Relaxed crystal structures

TiO(SO4)·H2O (P212121), relaxed in r2SCAN:
{"group": "P2_12_12_1", "cell": {"a": 5.1, "b": 8.653, "c": 9.824}, "sites": [["Ti", "4a", 0.2439, 0.2115, 0.3795], ["H", "4a", 0.0723, 0.0752, 0.95], ["H", "4a", 0.1148, 0.9274, 0.4692], ["S", "4a", 0.2334, 0.5848, 0.3241], ["O", "4a", 0.0341, 0.1374, 0.211], ["O", "4a", 0.0397, 0.7319, 0.0212], ["O", "4a", 0.0727, 0.337, 0.7379], ["O", "4a", 0.2193, 0.3873, 0.9684], ["O", "4a", 0.2345, 0.0225, 0.9257], ["O", "4a", 0.2508, 0.5844, 0.7923]]}

TiO(SO4) (Pnma), relaxed in r2SCAN:
{"group": "Pnma", "cell": {"a": 7.262, "b": 6.401, "c": 7.319}, "sites": [["Ti", "4c", 0.1524, 0.25, 0.2418], ["S", "4c", 0.8769, 0.25, 0.8734], ["O", "4c", 0.7106, 0.25, -0.009], ["O", "4c", 0.0471, 0.25, 0.9842], ["O", "8d", 0.1241, 0.5654, 0.245], ["O", "4c", 0.3751, 0.25, 0.1793]]}

TiO(OH)2 (P21/c), relaxed in r2SCAN:
{"group": "P2_1/n", "cell": {"a": 9.266, "b": 5.28, "c": 9.667, "beta": 88.85}, "sites": [["Ti", "4e", 0.1782, 0.4723, -0.0002], ["Ti", "4e", 0.3282, 0.0137, 0.0016], ["O", "4e", 0.1998, 0.1948, -0.1133], ["O", "4e", 0.7019, 0.7023, -0.1147], ["O", "4e", 0.5001, 0.0934, -0.1133], ["O", "4e", 0.0021, 0.641, -0.1049], ["O", "4e", 0.3015, 0.6936, -0.1115], ["O", "4e", 0.8057, 0.1979, -0.1119], ["H", "4e", 0.4996, 0.0982, -0.2148], ["H", "4e", 0.0101, 0.8228, -0.1154], ["H", "4e", 0.3076, 0.6872, -0.2137], ["H", "4e", 0.8067, 0.1925, -0.2144]]}

Ti(SO4)(OH)2 (P21/c), relaxed in r2SCAN:
{"group": "P2_1/n", "cell": {"a": 5.236, "b": 10.016, "c": 8.605, "beta": 87.25}, "sites": [["Ti", "4e", 0.3791, 0.3426, 0.2919], ["S", "4e", -0.0694, 0.1529, 0.1862], ["O", "4e", 0.1723, 0.1725, 0.2659], ["O", "4e", -0.0461, 0.2094, 0.0291], ["O", "4e", -0.2825, 0.2145, 0.2782], ["O", "4e", -0.119, 0.0061, 0.1793], ["O", "4e", 0.1084, 0.4273, 0.3669], ["O", "4e", 0.3842, 0.3689, 0.0904], ["H", "4e", -0.0557, 0.4653, 0.3419], ["H", "4e", 0.29, 0.3378, 0.0031]]}

Ti2O2(SO4)(OH)2·2H2O (C2/c), relaxed in r2SCAN:
{"group": "C2/c", "cell": {"a": 13.411, "b": 6.072, "c": 11.248, "beta": 115.29}, "sites": [["Ti", "8f", 0.1019, -0.1071, 0.0432], ["S", "4e", 0, -0.0767, 0.25], ["O", "8f", 0.0617, 0.1617, 0.0563], ["O", "8f", 0.2542, -0.0574, 0.1224], ["O", "8f", 0.1355, -0.4419, 0.0268], ["O", "8f", 0.0628, -0.2171, 0.1973], ["O", "8f", 0.0825, -0.0607, -0.1454], ["H", "8f", 0.1766, -0.4616, -0.0277], ["H", "8f", 0.1058, -0.5845, 0.0389], ["H", "8f", 0.2873, 0.0629, 0.1826]]}

Ti2(SO4)(OH)6 (C2/c), relaxed in r2SCAN:
{"group": "C2/c", "cell": {"a": 13.815, "b": 5.709, "c": 10.925, "beta": 112.47}, "sites": [["Ti", "8f", 0.0972, -0.162, 0.0341], ["S", "4e", 0, -0.1088, 0.25], ["O", "8f", 0.0574, 0.1719, 0.0553], ["O", "8f", 0.2327, -0.0631, 0.1434], ["O", "8f", 0.1398, -0.4374, -0.0096], ["O", "8f", 0.0564, -0.2607, 0.1885], ["O", "8f", 0.0811, -0.0359, -0.151], ["H", "8f", 0.1811, -0.4547, -0.0663], ["H", "8f", 0.0938, 0.3062, 0.0356], ["H", "8f", 0.2382, 0.0755, 0.1965]]}

TiO(SO4)·H2O (P-1), relaxed in r2SCAN:
{"group": "P-1", "cell": {"a": 7.411, "b": 5.738, "c": 6.29, "alpha": 96.14, "beta": 65.06, "gamma": 94.4}, "sites": [["Ti", "2i", 0.1907, -0.0831, -0.1073], ["S", "2i", 0.3276, -0.1674, 0.3182], ["O", "2i", 0.066, 0.2019, -0.0204], ["O", "2i", 0.2962, -0.4197, -0.1868], ["O", "2i", 0.4759, 0.0414, -0.2494], ["O", "2i", 0.2223, -0.0755, 0.1915], ["O", "2i", 0.2052, -0.0971, -0.4295], ["O", "2i", 0.349, -0.4177, 0.2724], ["H", "2i", 0.2049, -0.5535, -0.1204], ["H", "2i", 0.4311, -0.4648, -0.2165]]}

Ti(SO4)(OH)2 (P-1), relaxed in r2SCAN:
{"group": "P-1", "cell": {"a": 7.369, "b": 5.815, "c": 6.321, "alpha": 93.24, "beta": 64.73, "gamma": 94.14}, "sites": [["Ti", "2i", 0.2043, -0.1257, -0.1124], ["S", "2i", 0.3301, -0.17, 0.3246], ["O", "2i", 0.0742, 0.1943, -0.033], ["O", "2i", 0.2869, -0.4149, -0.1599], ["O", "2i", 0.4738, 0.0358, -0.2523], ["O", "2i", 0.2242, -0.0847, 0.1937], ["O", "2i", 0.2046, -0.1074, -0.4267], ["O", "2i", 0.3589, -0.4145, 0.2874], ["H", "2i", 0.1476, 0.3473, -0.0781], ["H", "2i", 0.4229, -0.4729, -0.2077]]}

Ti(SO4)(OH)2 (Pnma), relaxed in r2SCAN:
{"group": "Pnma", "cell": {"a": 5.474, "b": 6.323, "c": 12.685}, "sites": [["Ti", "4c", -0.0905, 0.25, 0.1479], ["S", "4c", -0.1711, 0.75, 0.0992], ["O", "4c", 0.2604, 0.25, 0.217], ["O", "4c", -0.3682, 0.25, 0.0761], ["O", "4c", 0.1113, 0.25, 0.0152], ["O", "8d", -0.0521, 0.5639, 0.149], ["O", "4c", -0.4336, 0.75, 0.1121], ["H", "4c", 0.3827, 0.25, 0.1594], ["H", "4c", -0.4298, 0.25, 0.0021]]}

Ti(SO4)(OH)2 (P21/c), relaxed in r2SCAN:
{"group": "P2_1/c", "cell": {"a": 5.835, "b": 9.129, "c": 9.448, "beta": 103.6}, "sites": [["Ti", "4e", 0.1917, -0.0381, 0.1361], ["S", "4e", -0.0004, 0.2872, 0.1006], ["O", "4e", -0.1722, -0.0472, 0.0484], ["O", "4e", 0.5073, -0.0317, 0.2019], ["O", "4e", 0.1425, -0.1285, 0.3151], ["O", "4e", 0.1026, 0.1607, 0.1961], ["O", "4e", 0.1726, -0.2335, 0.032], ["O", "4e", 0.1807, 0.3761, 0.0639], ["H", "4e", -0.2961, -0.0357, 0.1046], ["H", "4e", 0.6075, -0.0611, 0.2976]]}
